Relaxed point defects in KTlTiO3 (Pbcm)

Each is one defect in a periodic cell, named by the atoms that it adds and removes. Nearby atoms may have rearranged, and its site needn't be the most stable one. Unless it was free, the lattice is the bulk crystal's, which may come from another functional.

O in place of one Tl atom (K16O49Ti16Tl15, charge -3), loosely relaxed in r2SCAN:
96
Lattice="10.2013 -7.0528 0 -10.2013 -7.0528 0 0 -7.0528 -10.9633" pbc="T T T"
O 3.88 -12.333 -10.957
O 1.457 -19.629 -10.924
O -1.466 -16.283 -10.934
O -1.382 -8.763 -10.949
Tl -0.843 -18.705 -9.594
O 2.809 -17.199 -9.595
Ti -2.653 -15.504 -9.597
K -5.876 -14.747 -9.597
O 0.793 -14.739 -9.597
K 3.739 -14.742 -9.599
O -2.51 -13.715 -9.595
O 7.428 -13.488 -9.593
Ti -7.435 -11.92 -9.595
Ti 2.663 -11.576 -9.598
K -4.094 -11.323 -9.597
K 5.972 -11.305 -9.598
Tl -0.734 -10.956 -9.605
O 2.993 -9.86 -9.598
Ti -2.708 -8.189 -9.598
Tl 0.894 -7.814 -9.596
O -1.466 -16.283 -8.258
O -8.745 -12.573 -8.267
O -3.915 -15.891 -8.203
O -6.21 -12.398 -8.205
O 3.882 -12.332 -8.24
O 1.407 -11.856 -8.161
O -3.926 -8.809 -8.229
O -1.383 -8.769 -8.246
Tl 1.028 -16.425 -7.837
Tl -0.467 -13.68 -7.819
K 5.9 -13.487 -6.881
K 4.222 -9.891 -6.907
Ti -2.651 -9.349 -6.86
Ti -2.689 -16.586 -6.806
O 2.674 -14.541 -6.809
K -4.02 -13.41 -6.809
Ti -7.507 -12.978 -6.818
Ti 2.626 -12.765 -6.849
O -2.662 -11.113 -6.842
K -6.048 -9.87 -6.825
O 7.251 -11.267 -6.735
O 2.852 -7.671 -6.749
Tl 0.91 -9.529 -6.619
Tl -0.826 -6.063 -6.5
O -1.447 -16.02 -5.454
O -6.291 -12.281 -5.476
O 1.345 -12.207 -5.483
O 3.854 -12.248 -5.477
O -3.925 -8.824 -5.482
O 6.241 -8.811 -5.481
O -1.399 -8.732 -5.507
O 1.385 -5.395 -5.489
Tl 0.781 -15.104 -4.718
Tl -0.981 -11.636 -4.747
O -2.765 -13.54 -4.181
K 5.975 -11.27 -4.17
O -7.569 -9.942 -4.206
Ti 2.577 -4.655 -4.161
Ti 2.583 -11.714 -4.068
K -4.225 -11.269 -4.061
Ti -2.689 -8.25 -4.089
Ti 7.51 -8.253 -4.139
K -6.074 -7.711 -4.086
K 4.129 -7.711 -4.144
O 2.635 -9.948 -4.02
O -2.758 -6.484 -4.049
Tl 0.782 -8.064 -3.512
Tl -0.98 -4.579 -3.483
O -1.446 -8.97 -2.776
O 1.339 -5.157 -2.75
O 3.852 -5.193 -2.757
O 1.388 -12.455 -2.742
O 3.914 -12.284 -2.749
O -3.959 -8.806 -2.749
O 6.274 -8.829 -2.748
O 8.804 -8.725 -2.723
Tl -0.825 -13.113 -1.723
Tl 0.911 -2.474 -1.622
O -2.954 -11.265 -1.492
O -7.348 -7.676 -1.478
Ti 2.694 -12.983 -1.409
K 4.15 -9.868 -1.406
Ti -2.689 -9.531 -1.423
Ti 7.552 -9.348 -1.372
O 2.674 -7.485 -1.426
K -4.02 -6.354 -1.417
K 5.898 -6.435 -1.354
Ti 2.625 -5.709 -1.387
O -2.654 -4.059 -1.385
K -5.977 -9.893 -1.325
Tl 1.031 -9.372 -0.394
Tl -0.468 -6.632 -0.411
O 1.406 -4.802 -0.072
O -3.915 -8.838 -0.026
O 6.277 -8.808 -0.004
O -6.211 -5.346 -0.023

O in place of one Tl atom (K16O49Ti16Tl15, charge -2, atomic moments summing to 0.8 μB), loosely relaxed in r2SCAN:
96
Lattice="10.2013 -7.0528 0 -10.2013 -7.0528 0 0 -7.0528 -10.9633" pbc="T T T"
O -1.408 -16.237 -10.962
O 1.422 -19.663 -10.942
O 2.654 -17.173 -9.673
Tl -0.897 -18.721 -9.597
Ti -2.607 -15.443 -9.592
K -5.889 -14.747 -9.606
O -2.458 -13.657 -9.569
O 7.327 -13.481 -9.636
Ti -7.495 -11.913 -9.628
Ti 2.691 -11.66 -9.605
K -4.074 -11.344 -9.625
K 5.931 -11.261 -9.63
O 3.148 -9.976 -9.644
Ti -2.722 -8.174 -9.624
Tl 0.889 -7.812 -9.584
K 3.917 -14.814 -9.525
O 0.858 -14.619 -9.483
Tl -0.728 -10.887 -9.408
O -1.42 -16.248 -8.273
O -8.773 -12.6 -8.289
O -1.381 -8.67 -8.252
O -3.874 -15.83 -8.224
O 3.887 -12.418 -8.243
O -6.247 -12.316 -8.23
O 1.427 -11.856 -8.157
O -3.918 -8.837 -8.238
Tl -0.507 -13.645 -7.742
Tl 1.006 -16.482 -7.641
K 4.267 -9.929 -6.973
K 5.937 -13.479 -6.869
O -2.531 -11.1 -6.934
Ti -2.624 -9.334 -6.876
Ti -2.675 -16.551 -6.823
O 2.684 -14.582 -6.76
K -4.018 -13.371 -6.81
Ti -7.503 -12.981 -6.847
Ti 2.63 -12.807 -6.844
O 7.239 -11.226 -6.784
K -6.04 -9.879 -6.782
O 2.901 -7.674 -6.836
Tl 0.97 -9.521 -6.545
Tl -0.826 -6.112 -6.542
O -1.424 -15.984 -5.471
O -6.291 -12.309 -5.486
O 1.325 -12.265 -5.48
O 3.844 -12.25 -5.49
O -3.906 -8.88 -5.487
O 6.258 -8.803 -5.498
O -1.375 -8.689 -5.528
O 1.387 -5.437 -5.506
Tl -0.983 -11.611 -4.707
Tl 0.771 -15.088 -4.584
O -2.776 -13.538 -4.172
K 5.974 -11.268 -4.195
K 4.126 -7.766 -4.203
Ti 2.577 -4.727 -4.153
Ti 2.566 -11.738 -4.081
O -7.551 -10.019 -4.147
O 2.587 -9.972 -4.052
Ti -2.675 -8.252 -4.115
Ti 7.516 -8.251 -4.142
K -6.078 -7.741 -4.099
O -2.765 -6.486 -4.092
K -4.244 -11.282 -4.019
Tl -0.966 -4.507 -3.617
Tl 0.765 -8.047 -3.53
O 3.895 -12.296 -2.762
O -1.432 -8.948 -2.789
O 6.28 -8.86 -2.761
O -3.946 -8.796 -2.761
O 1.308 -5.226 -2.752
O 1.373 -12.484 -2.746
O 8.815 -8.708 -2.731
O 3.823 -5.327 -2.746
Tl -0.823 -13.126 -1.687
Tl 0.913 -2.513 -1.557
O -2.996 -11.222 -1.467
O -7.323 -7.693 -1.459
K -4.07 -6.339 -1.476
Ti 2.685 -13.002 -1.419
K 4.084 -9.866 -1.426
Ti -2.685 -9.499 -1.439
Ti 7.566 -9.359 -1.383
O 2.491 -7.597 -1.387
K 5.95 -6.442 -1.359
Ti 2.584 -5.793 -1.373
O -2.575 -4.074 -1.39
K -5.952 -9.944 -1.326
Tl -0.645 -6.313 -0.524
Tl 0.977 -9.041 -0.088
O 1.413 -4.835 -0.096
O 6.269 -8.858 -0.016
O -3.855 -8.773 -0.029
O 3.864 -5.431 -0.005
O -6.246 -5.322 -0.027
O -1.395 -1.657 -0.002

O in place of one Tl atom (K16O49Ti16Tl15, charge -4, atomic moments summing to 0.5 μB), relaxed in r2SCAN:
96
Lattice="10.2013 -7.0528 0 -10.2013 -7.0528 0 0 -7.0528 -10.9633" pbc="T T T"
O 1.491 -19.538 -10.942
O -1.509 -16.2 -10.942
Tl -0.733 -18.785 -9.599
O 2.842 -17.187 -9.599
Ti -2.715 -15.469 -9.597
K -5.979 -14.766 -9.596
K 3.879 -14.812 -9.596
O 0.771 -14.679 -9.598
O -2.62 -13.693 -9.595
O 7.215 -13.522 -9.595
Ti -7.405 -11.899 -9.598
Ti 2.789 -11.68 -9.597
K -4.005 -11.362 -9.596
K 5.991 -11.261 -9.597
Tl -0.466 -10.837 -9.598
O 3.25 -10.012 -9.597
Ti -2.829 -8.206 -9.595
Tl 0.538 -7.75 -9.597
O -1.508 -16.2 -8.252
O -8.71 -12.482 -8.254
O -3.964 -15.889 -8.199
O 3.964 -12.457 -8.226
O -6.178 -12.414 -8.205
O -4.018 -8.884 -8.215
O -1.501 -8.676 -8.225
O 1.515 -11.909 -8.145
Tl 0.962 -16.382 -7.869
Tl -0.489 -13.567 -7.856
K 5.973 -13.485 -6.88
K 4.207 -9.921 -6.909
Ti -2.715 -16.55 -6.813
O 2.711 -14.598 -6.758
K -4.006 -13.404 -6.832
Ti -7.494 -12.976 -6.837
Ti 2.688 -12.825 -6.837
O -2.672 -11.101 -6.782
K -6.109 -9.89 -6.822
Ti -2.709 -9.339 -6.845
O 2.807 -7.684 -6.791
O 7.255 -11.236 -6.735
Tl 0.895 -9.476 -6.666
Tl -0.819 -6.026 -6.483
O -1.463 -15.989 -5.455
O -6.273 -12.317 -5.479
O 1.381 -12.288 -5.473
O 3.901 -12.272 -5.47
O -3.963 -8.807 -5.468
O 6.226 -8.78 -5.477
O -1.43 -8.699 -5.514
O 1.405 -5.393 -5.497
Tl -0.954 -11.624 -4.783
Tl 0.78 -15.137 -4.729
O -2.739 -13.517 -4.168
K 6.004 -11.26 -4.159
O -7.55 -9.983 -4.162
Ti 2.605 -4.695 -4.151
Ti 2.607 -11.748 -4.079
K -4.201 -11.261 -4.073
O 2.654 -9.983 -4.065
Ti -2.695 -8.232 -4.092
Ti 7.508 -8.233 -4.137
K -6.096 -7.731 -4.086
K 4.105 -7.734 -4.147
O -2.734 -6.463 -4.062
Tl 0.78 -8.088 -3.505
Tl -0.951 -4.568 -3.447
O 3.93 -12.318 -2.751
O -1.465 -8.938 -2.775
O -3.977 -8.778 -2.752
O 6.239 -8.809 -2.762
O 1.382 -5.241 -2.757
O 3.899 -5.22 -2.76
O 1.406 -12.448 -2.735
O 8.773 -8.694 -2.714
Tl -0.82 -13.074 -1.749
Tl 0.897 -2.424 -1.566
O -2.952 -11.235 -1.495
O 2.711 -7.547 -1.471
Ti 2.708 -12.978 -1.394
K 4.093 -9.893 -1.408
Ti -2.718 -9.497 -1.416
Ti 7.494 -9.338 -1.383
O -7.393 -7.686 -1.441
K 5.971 -6.432 -1.351
K -4.006 -6.348 -1.399
Ti 2.687 -5.775 -1.392
O -2.668 -4.047 -1.446
K -5.992 -9.923 -1.322
Tl 0.961 -9.33 -0.364
Tl -0.49 -6.514 -0.377
O 1.515 -4.857 -0.085
O 6.184 -8.885 -0.013
O -3.965 -8.833 -0.032
O -6.177 -5.364 -0.027
O 3.963 -5.404 -0.003
O -1.501 -1.621 -0.003

K in place of one O atom (K17O47Ti16Tl16, charge +1), loosely relaxed in r2SCAN:
96
Lattice="10.2013 -7.0528 0 -10.2013 -7.0528 0 0 -7.0528 -10.9633" pbc="T T T"
O 1.273 -12.878 -10.962
O -1.352 -15.653 -10.884
O -3.892 -15.643 -10.934
O 6.311 -15.497 -10.891
O -1.422 -8.909 -10.919
K -5.048 -13.315 -10.442
Tl -0.782 -18.326 -10.318
Tl 0.727 -7.652 -9.853
Tl 0.914 -15.09 -9.849
Tl -0.816 -11.24 -9.795
O 1.815 -10.232 -9.756
Ti 2.395 -11.917 -9.636
Ti -2.64 -15.223 -9.476
O 7.997 -13.381 -9.519
K 6.074 -11.393 -9.495
Ti -2.558 -8.081 -9.54
K -6.384 -15.656 -9.361
K 4.217 -14.625 -9.432
O 3.44 -17.067 -9.25
K -4.077 -10.854 -9.306
O -2.736 -13.477 -9.246
Ti -7.51 -11.581 -9.247
O 1.334 -12.891 -8.314
O -6.366 -12.682 -8.323
O -1.4 -8.992 -8.261
O -3.927 -15.969 -8.206
O 3.702 -11.979 -8.211
O -1.377 -15.86 -8.142
O -3.823 -8.436 -8.14
O -8.848 -11.89 -8.026
Tl 0.727 -9.721 -7.16
Tl -0.918 -6.114 -7.214
Tl -0.91 -13.26 -7.11
Tl 0.799 -16.613 -6.987
Ti 2.634 -12.922 -6.854
Ti -2.676 -16.494 -6.803
O 3.111 -14.595 -6.765
K -4.203 -13.457 -6.774
O 7.524 -11.203 -6.784
O -3.068 -11.027 -6.84
Ti -2.688 -9.316 -6.808
Ti -7.638 -12.954 -6.735
K -5.941 -9.874 -6.683
O 2.523 -7.66 -6.666
K 5.941 -13.34 -6.616
K 4.099 -9.832 -6.567
O 1.322 -12.482 -5.53
O -6.349 -12.382 -5.513
O -1.334 -8.903 -5.475
O -1.423 -15.92 -5.418
O 3.85 -12.192 -5.428
O 6.259 -8.858 -5.441
O -3.874 -8.712 -5.421
O 1.324 -5.31 -5.417
Tl 0.759 -7.768 -4.455
Tl -0.858 -4.377 -4.315
Tl 0.79 -15.068 -4.24
O -2.774 -13.523 -4.204
Ti 2.535 -11.792 -4.151
Tl -0.866 -11.604 -4.206
K -4.202 -11.253 -4.211
K -6.04 -7.801 -4.156
O -2.634 -6.466 -4.164
K 5.977 -11.163 -4.051
O 2.367 -10.036 -4.053
Ti -2.545 -8.239 -4.108
Ti 7.486 -8.223 -4.091
Ti 2.639 -4.751 -4.051
O -7.434 -10.054 -4.024
K 4.072 -7.828 -4.004
O 1.304 -12.736 -2.907
O -3.805 -8.879 -2.761
O 3.901 -5.367 -2.758
O 3.799 -12.225 -2.687
O 8.718 -8.859 -2.669
O -1.295 -8.689 -2.653
O 6.206 -8.723 -2.696
O 1.367 -5.396 -2.721
K -4.103 -6.351 -2.054
Tl 0.913 -9.677 -1.847
Ti 2.595 -13.142 -1.568
Tl -0.749 -13.684 -1.542
K -5.953 -9.988 -1.5
O 2.74 -7.768 -1.486
K 6.087 -6.183 -1.455
Tl -0.817 -6.125 -1.481
Ti 2.619 -6.011 -1.408
Tl 0.652 -2.681 -1.422
Ti 7.357 -9.328 -1.287
Ti -2.625 -9.241 -1.278
O -6.685 -7.538 -1.229
K 4.171 -9.922 -1.123
O -3.301 -3.978 -1.097
O -2.646 -10.992 -1.01
O 2.611 -12.093 -0.056
O 3.745 -5.217 0.001

K in place of one O atom (K17O47Ti16Tl16, charge +3), loosely relaxed in r2SCAN:
96
Lattice="10.2013 -7.0528 0 -10.2013 -7.0528 0 0 -7.0528 -10.9633" pbc="T T T"
O 6.326 -15.737 -10.951
O -1.336 -8.757 -10.961
O 1.202 -12.747 -10.948
K -5.296 -13.582 -10.62
K 5.904 -11.265 -9.682
O 1.682 -10.169 -9.652
Tl 0.557 -7.658 -9.74
Ti -2.706 -15.257 -9.608
Tl 0.896 -15.044 -9.551
O -2.862 -13.506 -9.599
O 7.536 -13.395 -9.608
Ti 2.314 -11.848 -9.614
Tl -0.879 -11.12 -9.608
Ti -2.631 -8.107 -9.606
K 4.232 -14.65 -9.533
K -4.133 -11.025 -9.456
Tl -1.033 -18.366 -9.299
Ti -7.559 -11.579 -9.276
O 3.147 -16.976 -9.198
K 3.724 -8.681 -9.159
O -6.324 -12.587 -8.371
O 1.289 -12.804 -8.264
O -1.272 -8.75 -8.284
O -3.906 -15.9 -8.226
O -1.358 -15.723 -8.232
O 3.685 -11.955 -8.222
O -3.81 -8.669 -8.21
O -8.874 -12.057 -8.072
Tl -0.879 -13.288 -7.016
O -2.725 -11.093 -6.97
Ti -2.577 -16.364 -6.854
O 3.034 -14.618 -6.858
K -4.182 -13.392 -6.913
K 6.011 -13.328 -6.894
Ti 2.674 -12.908 -6.871
O 7.637 -11.082 -6.904
Tl 0.868 -9.727 -6.929
Ti -2.564 -9.345 -6.896
O 2.589 -7.732 -6.873
Ti -7.628 -13.023 -6.8
K -5.863 -9.908 -6.781
Tl 0.966 -16.718 -6.706
Tl -0.898 -6.294 -6.661
K 4.267 -9.87 -6.483
O -6.361 -12.405 -5.556
O -1.29 -15.77 -5.468
O 1.41 -12.337 -5.507
O -3.771 -8.815 -5.5
O -1.229 -8.828 -5.532
O 6.401 -8.697 -5.472
O 3.959 -12.317 -5.45
O 1.311 -5.527 -5.436
Tl -0.794 -11.359 -4.344
K -6.017 -7.863 -4.313
O -2.497 -6.481 -4.276
Ti 2.684 -11.807 -4.171
K 6.108 -11.155 -4.209
O -7.622 -10.077 -4.196
Ti -2.507 -8.259 -4.172
Tl 0.751 -14.917 -4.093
K -4.147 -11.319 -4.115
O 2.848 -10.077 -4.051
Ti 7.642 -8.165 -4.067
Ti 2.6 -4.782 -4.116
Tl 0.913 -7.904 -4.026
K 4.229 -7.738 -4.028
Tl -0.767 -4.331 -4
O -2.521 -13.451 -3.879
O 1.244 -12.401 -2.784
O -3.842 -8.75 -2.822
O 1.298 -5.384 -2.757
O 3.836 -5.272 -2.773
O 3.867 -12.59 -2.711
O -1.32 -8.91 -2.742
O 6.341 -8.768 -2.747
O 8.876 -8.821 -2.718
K -3.87 -6.238 -2.085
Ti 2.478 -13.088 -1.627
K -6.005 -9.885 -1.594
Tl -1.173 -13.092 -1.521
O -2.87 -11.139 -1.384
K 4.134 -9.899 -1.354
Ti -2.717 -9.379 -1.393
Ti 7.534 -9.337 -1.356
O 2.818 -7.642 -1.419
Ti 2.559 -5.911 -1.39
Tl 0.825 -2.729 -1.365
Tl 0.64 -9.763 -1.336
K 5.816 -6.358 -1.333
O -2.846 -4.032 -1.276
O -7.645 -7.765 -1.234
Tl -0.865 -6.265 -1.163
O 2.684 -12.071 -0.106
O -3.986 -8.773 -0.031
O -1.433 -8.79 -0.022
O 3.655 -5.072 -0.006

K in place of one O atom (K17O47Ti16Tl16, charge +2, atomic moments summing to 0.5 μB), loosely relaxed in r2SCAN:
96
Lattice="10.2013 -7.0528 0 -10.2013 -7.0528 0 0 -7.0528 -10.9633" pbc="T T T"
O 3.715 -12.256 -10.96
O -3.898 -15.675 -10.944
O -1.354 -15.656 -10.895
O 6.33 -15.517 -10.898
O -1.393 -8.937 -10.92
K -5.066 -13.342 -10.465
Tl -0.775 -18.292 -10.286
Tl 0.924 -15.067 -9.861
Tl 0.679 -7.734 -9.753
Tl -0.851 -11.234 -9.733
O 1.782 -10.209 -9.736
Ti 2.365 -11.896 -9.631
Ti -2.651 -15.236 -9.485
O 7.978 -13.386 -9.546
K 6.066 -11.389 -9.495
Ti -2.545 -8.088 -9.549
K -6.391 -15.669 -9.362
K 4.23 -14.624 -9.428
O -2.748 -13.49 -9.26
K -4.099 -10.87 -9.307
O 3.423 -17.068 -9.235
Ti -7.518 -11.588 -9.248
O 1.315 -12.874 -8.31
O -6.375 -12.696 -8.33
O -1.316 -8.916 -8.256
O -3.933 -15.962 -8.202
O -1.384 -15.876 -8.152
O 3.687 -11.963 -8.214
O -3.786 -8.468 -8.15
O -8.865 -11.915 -8.037
Tl -0.971 -6.049 -7.203
Tl -0.925 -13.309 -7.11
Tl 0.809 -16.637 -7.024
Tl 0.754 -9.799 -7.01
Ti 2.633 -12.911 -6.867
O -2.966 -11.037 -6.868
Ti -2.682 -16.479 -6.798
O 3.126 -14.578 -6.78
K -4.203 -13.442 -6.789
Ti -7.66 -12.964 -6.751
O 7.489 -11.19 -6.757
Ti -2.63 -9.317 -6.82
K -5.931 -9.875 -6.682
O 2.437 -7.674 -6.719
K 5.926 -13.361 -6.622
K 4.119 -9.809 -6.565
O 1.314 -12.487 -5.523
O -6.364 -12.42 -5.52
O -1.294 -8.915 -5.461
O -1.411 -15.902 -5.424
O 3.844 -12.179 -5.431
O 6.273 -8.808 -5.435
O -3.836 -8.738 -5.443
O 1.313 -5.296 -5.423
Tl 0.754 -7.716 -4.418
Tl 0.801 -15.049 -4.31
Tl -0.862 -4.367 -4.298
Ti 2.528 -11.795 -4.168
Tl -0.87 -11.57 -4.204
K -4.203 -11.274 -4.223
K -6.021 -7.806 -4.163
O -2.623 -6.476 -4.182
O -2.692 -13.512 -4.101
K 5.987 -11.157 -4.077
O 2.333 -10.044 -4.083
Ti -2.531 -8.247 -4.114
Ti 7.515 -8.222 -4.072
Ti 2.635 -4.74 -4.063
O -7.406 -10.048 -4.045
K 4.071 -7.841 -3.983
O 1.315 -12.78 -2.894
O -3.793 -8.886 -2.776
O 3.876 -5.381 -2.761
O 3.819 -12.204 -2.685
O 8.748 -8.883 -2.668
O 6.227 -8.738 -2.694
O 1.343 -5.291 -2.701
O -1.285 -8.672 -2.645
K -4.089 -6.347 -2.071
Tl 0.911 -9.682 -1.841
Ti 2.619 -13.1 -1.591
Tl -0.8 -13.685 -1.513
K -5.915 -9.993 -1.513
O 2.681 -7.739 -1.482
Tl 0.76 -2.701 -1.473
Tl -0.856 -6.176 -1.448
K 6.055 -6.193 -1.439
Ti 2.589 -5.976 -1.402
Ti -2.62 -9.256 -1.287
Ti 7.379 -9.35 -1.288
O -6.781 -7.568 -1.251
K 4.169 -9.885 -1.111
O -3.271 -3.999 -1.1
O -2.617 -11.012 -1.043
O 2.597 -12.076 -0.061
O 1.228 -5.764 -0.002

Ti in place of one O atom (K16O47Ti17Tl16, charge +2), loosely relaxed in r2SCAN:
96
Lattice="10.2013 -7.0528 0 -10.2013 -7.0528 0 0 -7.0528 -10.9633" pbc="T T T"
O -3.829 -16.034 -10.89
O 6.315 -15.892 -10.93
O 3.835 -12.372 -10.903
O 1.294 -12.272 -10.925
O -1.344 -8.879 -10.933
Tl -1.442 -18.269 -10.131
Tl 1.03 -8.068 -9.868
K 4.248 -14.766 -9.671
Tl -0.972 -11.475 -9.701
O 0.851 -19.102 -9.634
Ti -2.668 -15.268 -9.553
Tl 0.774 -14.672 -9.491
O -3.129 -13.573 -9.497
Ti 2.571 -11.811 -9.506
K -4.294 -11.216 -9.469
Ti -2.654 -8.285 -9.526
K -5.922 -14.899 -9.374
O 7.517 -13.564 -9.422
Ti -7.624 -11.451 -9.427
K 5.773 -11.276 -9.411
O 2.788 -10.076 -9.382
O 2.754 -16.803 -9.142
O -3.816 -16.045 -8.155
O -1.313 -15.649 -8.171
O 3.758 -12.58 -8.179
O -6.624 -12.401 -8.195
O -1.368 -8.924 -8.232
O -3.9 -8.827 -8.184
O 1.242 -12.295 -8.123
Tl -0.803 -6.183 -7.543
Tl 0.72 -16.828 -7.1
Tl 0.819 -9.788 -7.042
Ti -2.522 -16.471 -6.831
K -4.109 -13.52 -6.82
K 6.08 -13.368 -6.813
Ti 2.51 -12.974 -6.764
O -2.821 -11.185 -6.822
O 7.804 -11.194 -6.774
Ti -2.63 -9.438 -6.821
K 4.233 -9.976 -6.725
K -6.058 -9.764 -6.715
O 2.326 -14.74 -6.59
Ti -7.339 -13.052 -6.555
Tl -0.91 -13.108 -6.627
O 2.906 -7.739 -6.548
O 3.848 -12.394 -5.503
O -1.288 -8.895 -5.49
O -3.817 -8.751 -5.467
O 1.496 -5.305 -5.534
O -1.222 -15.819 -5.444
O -6.137 -12.432 -5.351
O 6.443 -8.92 -5.444
O 1.325 -12.286 -5.345
Tl -0.83 -4.445 -4.562
Tl 0.936 -7.998 -4.364
Tl 0.975 -14.984 -4.311
Ti -2.502 -8.169 -4.166
K -5.88 -7.807 -4.156
O -2.495 -6.407 -4.227
O -2.7 -13.582 -4.104
Ti 2.687 -11.746 -4.107
K -4.112 -11.24 -4.107
O 2.901 -10.018 -4.086
Ti 7.647 -8.274 -4.089
K 6.071 -11.334 -4.044
O -7.37 -10.025 -4.007
K 4.337 -7.772 -4.029
Ti 2.697 -4.717 -4.002
Tl -0.893 -11.399 -3.738
O 3.996 -12.528 -2.863
O -3.788 -8.646 -2.751
O 6.38 -8.883 -2.724
O -1.247 -8.705 -2.743
O 3.898 -5.361 -2.673
O 1.378 -5.193 -2.714
O 8.911 -8.858 -2.648
O 1.434 -12.098 -2.512
Tl -0.887 -6.12 -1.686
O -2.689 -11.024 -1.595
Tl 0.899 -2.882 -1.59
K 4.115 -9.82 -1.514
Ti -7.268 -6.242 -1.544
Tl -0.791 -14.039 -1.394
K -5.811 -10.059 -1.368
Ti -2.643 -9.268 -1.409
K 6.111 -6.281 -1.359
Ti 7.508 -9.479 -1.315
Tl 0.696 -9.28 -1.284
O 2.592 -7.621 -1.263
Ti 2.613 -5.858 -1.29
O -2.806 -4.174 -1.261
K -4.141 -6.433 -1.185
O -6.617 -7.722 -0.942
Ti 0.987 -12.118 -0.688
O 3.053 -11.89 -0.203
O -1.371 -8.434 -0.064

Ti in place of one O atom (K16O47Ti17Tl16, charge +1, atomic moments summing to 0.7 μB), loosely relaxed in r2SCAN:
96
Lattice="10.2013 -7.0528 0 -10.2013 -7.0528 0 0 -7.0528 -10.9633" pbc="T T T"
O 6.329 -15.992 -10.919
O -3.899 -15.936 -10.876
O 1.354 -12.391 -10.928
O 3.884 -12.253 -10.889
O -1.335 -8.884 -10.911
Tl -1.397 -18.21 -10.307
Tl -0.972 -11.528 -9.755
O 0.883 -19.064 -9.657
K 4.293 -14.728 -9.708
Tl 0.972 -8.06 -9.745
Ti -2.69 -15.259 -9.545
Tl 0.8 -14.7 -9.492
O -3.083 -13.544 -9.471
Ti 2.564 -11.792 -9.518
Ti -2.683 -8.335 -9.514
K -5.967 -14.918 -9.414
O 7.453 -13.618 -9.43
Ti -7.602 -11.397 -9.428
K 5.823 -11.29 -9.405
K -4.297 -11.229 -9.38
O 2.67 -10.041 -9.404
O 2.779 -16.749 -9.132
O -1.332 -15.661 -8.161
O 3.75 -12.543 -8.181
O -6.618 -12.363 -8.2
O -1.438 -9.069 -8.23
O -3.951 -8.825 -8.171
O -3.837 -16.032 -8.147
O 1.23 -12.314 -8.14
Tl -0.867 -6.005 -7.669
Tl 0.696 -16.812 -7.074
Tl 0.769 -9.794 -6.995
Ti -2.543 -16.455 -6.818
K -4.175 -13.577 -6.801
K 6.059 -13.409 -6.826
Ti 2.487 -12.97 -6.774
O -2.991 -11.226 -6.809
Ti -2.707 -9.491 -6.811
O 7.749 -11.179 -6.736
K 4.23 -10.006 -6.722
K -6.103 -9.742 -6.714
O 2.27 -14.732 -6.595
Ti -7.336 -13.046 -6.574
Tl -0.968 -13.01 -6.57
O 3.084 -7.712 -6.58
O 3.861 -12.459 -5.506
O -1.372 -9.042 -5.478
O -3.882 -8.735 -5.455
O 1.465 -5.417 -5.521
O -1.239 -15.776 -5.443
O -6.172 -12.349 -5.367
O 1.35 -12.222 -5.374
O 6.431 -8.92 -5.432
Tl -0.79 -4.479 -4.521
Tl 0.899 -8.038 -4.351
Tl 0.908 -14.923 -4.317
O -2.369 -6.445 -4.318
Ti -2.539 -8.198 -4.181
O -2.795 -13.586 -4.092
Ti 2.73 -11.748 -4.119
K 6.14 -11.375 -4.103
K -4.121 -11.246 -4.125
O 2.973 -10.026 -4.126
Ti 7.63 -8.266 -4.075
K -5.95 -7.842 -4.112
O -7.567 -10.017 -4.015
K 4.34 -7.737 -3.99
Ti 2.657 -4.721 -4.008
Tl -0.933 -11.443 -3.509
O 4.099 -12.478 -2.868
O -1.342 -8.857 -2.777
O 6.402 -8.932 -2.722
O -3.838 -8.508 -2.735
O 1.415 -5.343 -2.723
O 3.938 -5.227 -2.702
O 8.928 -8.78 -2.632
O 1.527 -12.152 -2.533
Tl -0.766 -6.247 -1.66
O -2.961 -10.987 -1.584
K 4.184 -9.877 -1.552
Ti -7.186 -6.174 -1.564
Tl 0.942 -2.892 -1.61
K -5.785 -10.04 -1.355
Ti -2.732 -9.246 -1.414
K 6.109 -6.34 -1.362
Tl -0.663 -14.029 -1.286
Ti 7.559 -9.492 -1.318
Tl 0.714 -9.178 -1.33
O 3.082 -7.562 -1.27
Ti 2.746 -5.859 -1.297
O -2.66 -4.187 -1.305
K -4.096 -6.363 -1.139
O -6.66 -7.737 -1.042
Ti 1.044 -12.039 -0.688
O 3.118 -11.871 -0.187
O -1.424 -8.507 -0.059
